Relaxed surfaces of Na3PSe4 (P-421c)

Miller indices refer to the conventional cell with roughly a = 7.2 Å, c = 7.3 Å. A slab's termination, or an adsorbate's site, needn't be the most stable one. Unless it was free, the lattice is the bulk crystal's, which may come from another functional.

A (100) slab (12 Na, 4 P and 16 Se atoms), relaxed in r2SCAN+rVV10:
32
Lattice="7.2144 0 0 0 7.3259 0 0 0 28.4287" pbc="T T F"
Se 2.535 1.407 7.397
Se 4.994 6.06 7.545
Na 0.034 0.458 8.63
P 3.636 0.04 8.708
Na 3.655 3.686 8.939
Na 7.213 4.327 8.939
Se 2.198 6.087 9.872
Se 4.846 1.234 10.166
Se 1.158 2.458 10.981
Se 5.743 4.924 11.289
Na 7.172 0.019 12.265
P 7.193 3.673 12.424
Na 3.564 6.873 12.382
Na 3.586 3.202 12.488
Se 1.346 4.975 13.582
Se 6.056 2.361 13.807
Se 2.449 1.302 14.622
Se 4.953 6.014 14.847
Na 7.193 0.461 15.941
Na 7.172 4.115 16.047
P 3.586 7.316 16.005
Na 3.565 3.644 16.164
Se 2.136 6.065 17.14
Se 4.765 1.205 17.448
Se 1.239 2.429 18.263
Se 5.805 4.902 18.557
Na 3.606 6.662 19.49
Na 0.048 7.303 19.489
P 0.029 3.623 19.721
Na 3.641 3.205 19.799
Se 1.387 4.929 20.884
Se 6.142 2.255 21.032

A (001) slab (12 Na, 4 P and 16 Se atoms), relaxed in r2SCAN+rVV10:
32
Lattice="7.2144 0 0 0 7.2144 0 0 0 28.3557" pbc="T T F"
Se 5.816 1.182 7.316
Se 1.399 6.032 7.316
Na 0 3.607 8.234
P 0 0 8.544
Na 3.607 3.607 8.883
Na 3.607 0 8.967
Se 1.197 1.39 9.847
Se 6.017 5.824 9.847
Se 4.78 2.206 11.11
Se 2.435 5.008 11.11
Na 0 3.607 11.899
Na 0 0 12.282
P 3.607 3.607 12.384
Na 3.607 0 12.78
Se 2.213 2.432 13.645
Se 5.002 4.783 13.645
Se 5.82 1.175 14.711
Se 1.394 6.039 14.711
Na 0 3.607 15.576
P 0 0 15.972
Na 3.607 3.607 16.074
Na 3.607 0 16.456
Se 1.172 1.401 17.246
Se 6.042 5.813 17.246
Se 4.805 2.217 18.509
Se 2.41 4.997 18.509
Na 0 3.607 19.389
Na 0 0 19.473
P 3.607 3.607 19.812
Na 3.607 0 20.122
Se 2.208 2.425 21.04
Se 5.006 4.79 21.04

A (101) slab (12 Na, 4 P and 16 Se atoms), relaxed in r2SCAN+rVV10 with the first 8 atoms held:
32
Lattice="7.2144 0 0 0 10.2818 0 0 0 25.1006" pbc="T T F"
Se 1.394 2.696 11.708
Se 4.778 7.68 11.867
Na 3.607 4.905 12.24
Na 3.607 0.079 12.55
Na 0 5.22 12.55
Na 0 0.394 12.861
Se 1.171 7.9 13.234
Se 5.001 2.603 13.393
Na 0.007 5.426 8.037
Na 0.069 10.099 7.97
Se 0.939 2.598 8.063
Se 5.261 7.756 8.242
Na 3.495 2.316 9.585
Se 2.38 6.016 9.743
Se 2.478 9.594 9.797
P 3.731 7.763 9.876
P 7.143 2.582 10.05
Se 5.739 4.289 10.108
Se 5.944 0.728 10.256
Na 0.09 7.991 10.488
Na 3.697 7.589 14.613
Se 2.337 4.57 14.845
Se 2.132 1.009 14.993
P 3.536 2.717 15.051
P 0.124 7.818 15.225
Se 6.085 5.986 15.303
Se 5.988 9.565 15.357
Na 7.102 2.983 15.516
Se 1.654 7.824 16.858
Se 4.546 2.7 17.038
Na 3.676 5.481 17.131
Na 3.614 10.154 17.064

A (101) slab (18 Na, 6 P and 24 Se atoms), relaxed in r2SCAN+rVV10:
48
Lattice="7.3259 0 0 0 10.2027 0 0 0 30.1241" pbc="T T F"
Na 7.299 2.787 7.902
Na 7.298 7.414 7.88
Se 5.367 5.1 8.033
Se 0.914 10.196 7.98
Na 3.599 10.14 9.393
Se 2.48 3.321 9.481
Se 2.492 6.91 9.474
P 3.778 5.11 9.614
P 7.292 10.191 9.992
Se 5.992 1.768 10.178
Se 6.029 8.386 10.203
Na 0.111 5.138 10.378
Se 1.522 0.008 11.586
Se 4.773 5.105 11.617
Na 3.585 2.357 12.141
Na 3.589 7.841 12.163
Na 7.318 2.284 12.771
Na 0.011 7.94 12.806
Se 1.135 5.106 13.159
Se 5.038 0.002 13.363
Na 3.653 5.106 14.599
Se 2.335 1.809 14.962
Se 2.339 8.399 14.971
P 3.624 0.005 15.065
P 7.287 5.106 15.059
Se 6.002 3.297 15.153
Se 5.998 6.911 15.163
Na 7.316 0.005 15.526
Se 1.375 5.103 16.761
Se 4.798 0.005 16.965
Na 3.674 2.839 17.318
Na 3.655 7.385 17.353
Na 7.252 2.74 17.961
Na 7.247 7.458 17.983
Se 1.11 0.003 18.507
Se 5.185 5.109 18.538
Na 3.774 0.037 19.746
Se 2.366 3.285 19.921
Se 2.329 6.87 19.946
P 3.629 5.09 20.132
P 0.115 0.009 20.51
Se 6.155 1.809 20.65
Se 6.143 8.423 20.643
Na 7.262 5.038 20.732
Se 1.705 -0.001 22.091
Se 4.577 5.095 22.144
Na 3.635 2.312 22.244
Na 3.636 7.888 22.222
